Relaxed structures from a DFT study of the aqueous cleavage of the Si-N bond of SiF3-N(SiH3)2 (a cluster model of silicon nitride) by HF with HCl; 3 further explicit waters, its parts already together

They can include metastable forms and fragments. Learned potentials proposed many of the starting structures.

The reactants' complex (1 Cl, 4 F, 14 H, 1 N, 3 O and 3 Si atoms, singlet), relaxed in B3LYP-D4 in a continuum of water:
26
pbc="F F F"
F -0.877 -0.472 1.501
Si -1.111 -1.561 0.363
F -2.564 -1.309 -0.228
F -1.218 -2.929 1.183
N 0.091 -1.681 -0.8
Si 0.031 -0.98 -2.425
Si 1.551 -2.64 -0.479
F -1.281 1.196 -0.83
Cl -0.555 3.591 2.463
O -2.702 2.155 0.797
O 0.844 2.149 0.29
O 2.29 0.291 1.229
H 0.728 -1.958 -3.297
H -1.368 -0.823 -2.865
H 0.766 0.301 -2.487
H 2.7 -1.943 -1.097
H 1.415 -3.987 -1.081
H 1.722 -2.759 0.985
H 0.414 2.659 1.064
H -1.972 1.631 -0.113
H -2.092 2.675 1.394
H -3.317 2.801 0.41
H 0.088 1.736 -0.225
H 1.427 1.388 0.688
H 3.128 0.629 1.586
H 1.861 -0.16 1.974

The products' complex (1 Cl, 4 F, 14 H, 1 N, 3 O and 3 Si atoms, singlet), relaxed in B3LYP-D4 in a continuum of water:
26
pbc="F F F"
F -0.885 0.811 -0.167
Si 0.145 1.824 -1.018
F 1.189 2.657 -2.008
F 1.284 1.727 0.22
N 0.688 -0.737 1.606
Si -0.826 -0.27 2.543
Si 1.99 -1.689 2.469
F -0.584 3.204 -0.455
Cl -0.073 -2.421 -0.958
O -1.095 1.76 -2.43
O 0.833 0.279 -1.812
O -2.018 -0.626 -2.839
H -0.662 -0.938 3.852
H -0.814 1.194 2.684
H -1.981 -0.811 1.811
H 2.388 -0.87 3.63
H 1.352 -2.958 2.861
H 3.08 -1.868 1.493
H 1.745 0.292 -2.147
H 0.389 -1.299 0.763
H 1.088 0.13 1.195
H -1.541 -1.25 -2.248
H 0.592 -0.652 -1.505
H -2.954 -0.714 -2.595
H -1.5 0.836 -2.605
H -1.832 2.387 -2.338

An intermediate (1 Cl, 4 F, 14 H, 1 N, 3 O and 3 Si atoms, singlet), relaxed in B3LYP-D4 in a continuum of water:
26
pbc="F F F"
F -0.566 -1.153 -1.113
Si 0.535 0.04 -0.864
F 1.638 -0.767 -1.846
F 1.516 -0.237 0.441
N 0.587 1.486 -1.801
Si 1.473 1.479 -3.318
Si -0.247 2.931 -1.254
F -0.594 0.762 0.249
Cl -0.26 -0.549 4.528
O 0.947 -2.102 2.318
O -1.251 -2.759 1.112
O -1.953 -0.442 2.089
H 1 0.413 -4.232
H 1.223 2.781 -3.982
H 2.937 1.345 -3.125
H -1.722 2.779 -1.261
H 0.196 3.355 0.095
H 0.096 4.021 -2.2
H -1.425 -0.401 2.964
H 0.126 -2.493 1.854
H 0.598 -1.582 3.133
H 1.313 -1.432 1.689
H -1.147 -2.581 0.158
H -1.7 -3.617 1.2
H -1.857 -1.392 1.748
H -1.461 0.117 1.417

An intermediate (1 Cl, 4 F, 14 H, 1 N, 3 O and 3 Si atoms, singlet), relaxed in B3LYP-D4 in a continuum of water:
26
pbc="F F F"
F 1.923 0.916 -0.02
Si 1.811 -0.731 0.305
F 2.925 -1.129 -0.88
F 2.958 -0.625 1.51
N 0.383 -0.836 -1.094
Si -0.136 0.766 -1.765
Si 0.74 -2.045 -2.399
F 1.454 -2.323 0.668
Cl -2.22 -1.475 0.811
O -2.729 1.371 1.412
O -0.397 2.209 2.018
O 0.484 -0.289 1.563
H -1.243 0.46 -2.704
H -0.637 1.618 -0.676
H 0.984 1.359 -2.516
H -0.574 -2.396 -2.986
H 1.382 -3.249 -1.853
H 1.57 -1.367 -3.414
H -0.289 2.552 2.922
H -0.461 -1.201 -0.607
H -3.34 1.455 2.169
H -1.81 1.765 1.683
H -2.6 0.371 1.215
H -0.07 2.906 1.423
H -0.393 -0.755 1.49
H 0.284 0.673 1.725

An intermediate (1 Cl, 4 F, 14 H, 1 N, 3 O and 3 Si atoms, singlet), relaxed in B3LYP-D4 in a continuum of water:
26
pbc="F F F"
F -0.066 -1.633 -0.826
Si 0.928 -1.689 0.469
F 0.381 -1.229 1.923
F 2.497 -2.044 0.262
N 1.373 0.17 0.116
Si 1.492 0.612 -1.649
Si 2.808 0.775 1.064
F 0.541 -3.269 0.752
Cl -0.925 2.185 0.986
O -2.831 -0.99 -0.656
O -2.544 -0.368 1.767
O -2.637 1.376 -1.493
H 2.222 -0.478 -2.322
H 0.133 0.803 -2.176
H 2.267 1.871 -1.702
H 2.606 2.224 1.256
H 2.853 0.055 2.349
H 4.003 0.507 0.24
H -2.067 1.753 -0.776
H -2.767 -0.036 -1.089
H -2.734 -0.81 0.376
H -2.017 -1.464 -0.921
H -2.018 0.465 1.655
H -1.948 -0.976 2.235
H 0.559 0.74 0.465
H -2.108 1.449 -2.304
